Relaxed structures from a DFT study of AlMe3 adsorbed on amorphous Si3N4 with 4.3 F and 4.3 NH per nm²

They can include metastable forms and reference structures, such as a clean host or a free molecule. Learned potentials proposed many of the starting structures, and made any amorphous part.

A slab (AlC3F5H27N41Si31), relaxed in r2SCAN+rVV10 with the first 39 atoms held:
108
Lattice="10.7284 0 0 0.5929 10.8538 0 0 0 30" pbc="T T F"
H 2.188 4.547 5
H 5.754 2.33 5.18
H 10.494 4.261 5.169
H 3.997 7.335 5.398
H 6.981 8.052 5.417
H 3.483 2.948 5.589
H 6.258 10.457 5.727
H 5.228 4.859 5.786
Si 1.007 4.577 5.898
H 1.956 8.568 6.009
H 10.335 1.802 6.179
N 3.734 6.919 6.282
Si 5.192 1.868 6.478
N 3.711 2.662 6.536
N 8.811 6.255 6.483
H 2.967 10.382 6.474
N 5.474 0.144 6.553
H 8.732 0.884 6.606
H 11.187 8.916 6.608
N 0.959 6.191 6.706
Si 7.428 7.49 6.714
N 8.138 0.096 6.828
Si 4.791 5.75 6.882
Si 2.231 7.385 6.867
N 10.335 8.554 7.019
N 1.193 3.546 7.276
Si 10.277 6.88 7.401
N 3.258 10.443 7.433
Si 10.619 2.415 7.501
N 6.178 6.616 7.522
Si 6.697 0.455 7.707
N 6.376 2.136 7.84
Si 2.889 3.427 7.774
Si 9.291 9.658 7.783
Si 8.696 4.95 7.914
N 7.897 8.588 7.904
N 9.094 3.269 7.985
N 3.942 4.813 8.137
N 2.371 7.853 8.543
Si 2.262 0.796 8.621
N 0.538 1.135 8.565
Si 3.486 9.262 8.636
Si 7.494 3.035 8.818
N 9.79 5.961 8.792
N 7.268 4.742 8.879
N 3.083 2.267 9.001
N 4.982 8.64 9.031
Si 6.642 8.919 9.041
Si 6.424 6.202 9.213
N 7.108 10.533 9.349
N 9.648 10.493 9.32
Si 3.932 5.091 9.827
N 3.411 10.557 9.816
Si 10.514 0.265 9.903
Si 1.965 7.055 10.095
N 7.057 7.584 10.08
N 5.011 6.291 10.238
N 2.301 5.331 10.271
N 7.783 2.462 10.42
Si 10.011 5.748 10.458
Si 8.424 10.314 10.529
Si 3.654 2.456 10.631
N 4.648 3.799 10.642
Si 4.697 7.942 10.64
N 11.106 7.047 10.725
N 0.938 9.701 10.681
N 10.496 4.112 10.829
N 3.025 7.987 11.136
N 4.738 1.266 11.213
Si 9.413 2.756 11.235
N 10.469 1.368 11.259
Si 1.428 4.244 11.343
Si 4.367 10.709 11.277
Si 10.633 8.54 11.422
N 8.967 8.848 11.389
Si 6.458 1.741 11.483
N 8.705 6.017 11.537
Si 7.919 7.507 11.525
N 2.203 2.71 11.564
H 4.994 4.083 11.553
N 5.251 9.272 11.625
N 7.323 0.347 11.878
Si 2.15 9.351 11.853
Si 1.263 1.408 12.216
N 2.909 10.841 12.32
H 8.697 5.447 12.375
H 5.582 9.15 12.574
F 6.311 2.765 12.687
F 8.969 3.045 12.732
H 7.626 0.089 12.812
F 1.409 4.961 12.767
F 7.018 7.562 12.836
N 0.919 8.609 12.903
H 1.18 7.668 13.207
F 0.796 1.802 13.668
H 9.258 0.456 13.885
H 8.64 10.075 14.366
H 9.352 7.108 14.485
C 9.607 10.532 14.614
Al 10.971 9.112 14.821
H 10.885 6.497 15.103
C 10.177 7.331 15.177
H 2.369 10.512 15.338
H 2.719 8.795 15.52
H 8.862 0.204 15.562
C 1.953 9.562 15.687
H 9.74 7.266 16.178
H 1.846 9.65 16.773

A slab (AlC3F5H27N41Si31), relaxed in r2SCAN+rVV10 with the first 39 atoms held:
108
Lattice="10.7284 0 0 0.5929 10.8538 0 0 0 30" pbc="T T F"
H 2.188 4.547 5
H 5.754 2.33 5.18
H 10.494 4.261 5.169
H 3.997 7.335 5.398
H 6.981 8.052 5.417
H 3.483 2.948 5.589
H 6.258 10.457 5.727
H 5.228 4.859 5.786
Si 1.007 4.577 5.898
H 1.956 8.568 6.009
H 10.335 1.802 6.179
N 3.734 6.919 6.282
Si 5.192 1.868 6.478
N 3.711 2.662 6.536
N 8.811 6.255 6.483
H 2.967 10.382 6.474
N 5.474 0.144 6.553
H 8.732 0.884 6.606
H 11.187 8.916 6.608
N 0.959 6.191 6.706
Si 7.428 7.49 6.714
N 8.138 0.096 6.828
Si 4.791 5.75 6.882
Si 2.231 7.385 6.867
N 10.335 8.554 7.019
N 1.193 3.546 7.276
Si 10.277 6.88 7.401
N 3.258 10.443 7.433
Si 10.619 2.415 7.501
N 6.178 6.616 7.522
Si 6.697 0.455 7.707
N 6.376 2.136 7.84
Si 2.889 3.427 7.774
Si 9.291 9.658 7.783
Si 8.696 4.95 7.914
N 7.897 8.588 7.904
N 9.094 3.269 7.985
N 3.942 4.813 8.137
N 2.371 7.853 8.543
Si 2.262 0.796 8.621
N 0.538 1.135 8.565
Si 3.487 9.262 8.636
Si 7.494 3.035 8.818
N 9.79 5.961 8.792
N 7.268 4.742 8.879
N 3.082 2.267 9.001
N 4.982 8.64 9.03
Si 6.642 8.919 9.04
Si 6.424 6.202 9.213
N 7.108 10.533 9.349
N 9.648 10.493 9.32
Si 3.932 5.091 9.827
N 3.411 10.557 9.816
Si 10.514 0.265 9.903
Si 1.966 7.055 10.094
N 7.057 7.584 10.08
N 5.011 6.291 10.238
N 2.301 5.331 10.271
N 7.783 2.463 10.42
Si 10.011 5.747 10.458
Si 8.423 10.314 10.529
Si 3.653 2.456 10.631
N 4.648 3.799 10.643
Si 4.698 7.942 10.64
N 11.106 7.047 10.725
N 0.938 9.701 10.681
N 10.496 4.112 10.829
N 3.025 7.987 11.135
N 4.738 1.266 11.213
Si 9.413 2.756 11.236
N 10.469 1.368 11.259
Si 1.429 4.244 11.342
Si 4.367 10.709 11.277
Si 10.634 8.54 11.422
N 8.967 8.848 11.389
Si 6.458 1.741 11.483
N 8.705 6.017 11.537
Si 7.919 7.506 11.525
N 2.203 2.71 11.564
H 4.994 4.083 11.553
N 5.251 9.272 11.625
N 7.322 0.347 11.878
Si 2.151 9.351 11.852
Si 1.263 1.407 12.217
N 2.909 10.841 12.319
H 8.697 5.447 12.375
H 5.583 9.15 12.573
F 6.311 2.764 12.687
F 8.969 3.045 12.733
H 7.629 0.092 12.811
F 1.409 4.962 12.767
F 7.017 7.561 12.835
N 0.92 8.607 12.902
H 1.181 7.666 13.204
F 0.796 1.802 13.668
H 9.263 0.448 13.87
H 8.643 10.077 14.371
H 9.345 7.113 14.48
C 9.613 10.533 14.609
Al 10.973 9.109 14.818
H 10.877 6.493 15.09
C 10.173 7.33 15.169
H 2.369 10.509 15.338
H 2.721 8.791 15.515
H 8.877 0.216 15.552
C 1.955 9.557 15.684
H 9.739 7.263 16.173
H 1.849 9.641 16.77

A slab (AlC3F5H27N41Si31), relaxed in r2SCAN+rVV10 with the first 39 atoms held:
108
Lattice="10.7284 0 0 0.5929 10.8538 0 0 0 30" pbc="T T F"
H 2.188 4.547 5
H 5.754 2.33 5.18
H 10.494 4.261 5.169
H 3.997 7.335 5.398
H 6.981 8.052 5.417
H 3.483 2.948 5.589
H 6.258 10.457 5.727
H 5.228 4.859 5.786
Si 1.007 4.577 5.898
H 1.956 8.568 6.009
H 10.335 1.802 6.179
N 3.734 6.919 6.282
Si 5.192 1.868 6.478
N 3.711 2.662 6.536
N 8.811 6.255 6.483
H 2.967 10.382 6.474
N 5.474 0.144 6.553
H 8.732 0.884 6.606
H 11.187 8.916 6.608
N 0.959 6.191 6.706
Si 7.428 7.49 6.714
N 8.138 0.096 6.828
Si 4.791 5.75 6.882
Si 2.231 7.385 6.867
N 10.335 8.554 7.019
N 1.193 3.546 7.276
Si 10.277 6.88 7.401
N 3.258 10.443 7.433
Si 10.619 2.415 7.501
N 6.178 6.616 7.522
Si 6.697 0.455 7.707
N 6.376 2.136 7.84
Si 2.889 3.427 7.774
Si 9.291 9.658 7.783
Si 8.696 4.95 7.914
N 7.897 8.588 7.904
N 9.094 3.269 7.985
N 3.942 4.813 8.137
N 2.371 7.853 8.543
Si 2.268 0.801 8.616
N 0.545 1.139 8.559
Si 3.482 9.265 8.642
Si 7.495 3.033 8.817
N 9.796 5.958 8.794
N 7.269 4.74 8.883
N 3.087 2.272 9.003
N 4.981 8.645 9.037
Si 6.641 8.917 9.04
Si 6.42 6.202 9.213
N 7.106 10.532 9.347
N 9.644 10.514 9.311
Si 3.927 5.099 9.826
N 3.426 10.572 9.81
Si 10.526 0.252 9.889
Si 1.949 7.084 10.107
N 7.061 7.578 10.07
N 5.005 6.297 10.234
N 2.295 5.345 10.281
N 7.785 2.451 10.421
Si 10.01 5.762 10.466
Si 8.428 10.329 10.518
Si 3.663 2.454 10.632
Si 4.681 7.947 10.645
N 0.957 9.678 10.619
N 4.639 3.809 10.651
N 10.496 4.118 10.847
N 11.094 7.057 10.755
N 3.017 8.011 11.128
N 4.749 1.268 11.221
N 10.478 1.361 11.245
Si 9.416 2.738 11.237
Si 1.432 4.224 11.297
Si 4.373 10.707 11.271
N 8.951 8.861 11.375
Si 6.466 1.75 11.493
N 8.7 6.024 11.539
Si 7.914 7.515 11.515
Si 10.632 8.574 11.453
N 2.203 2.706 11.559
H 4.979 4.097 11.563
N 5.265 9.27 11.631
N 7.384 0.388 11.891
Si 2.124 9.365 11.867
Si 1.263 1.393 12.209
H 8.628 5.412 12.341
N 2.925 10.847 12.313
H 5.448 9.098 12.614
F 6.309 2.783 12.691
F 8.977 3.045 12.734
F 1.44 4.927 12.789
F 7.037 7.571 12.844
H 7.987 10.76 12.777
N 0.854 8.803 12.884
H 4.374 6.172 13.037
F 0.763 1.783 13.653
H 0.932 8.167 13.666
H 3.626 7.567 13.816
C 3.896 6.517 13.961
H 3.562 3.062 14.31
Al 2.413 5.362 14.57
H 10.747 6.354 14.679
H 4.679 6.493 14.729
C 2.993 3.569 15.098
H 2.183 2.9 15.395
C 0.845 6.229 15.391
H 1.06 7.219 15.807
H 3.673 3.649 15.954
H 0.437 5.632 16.212
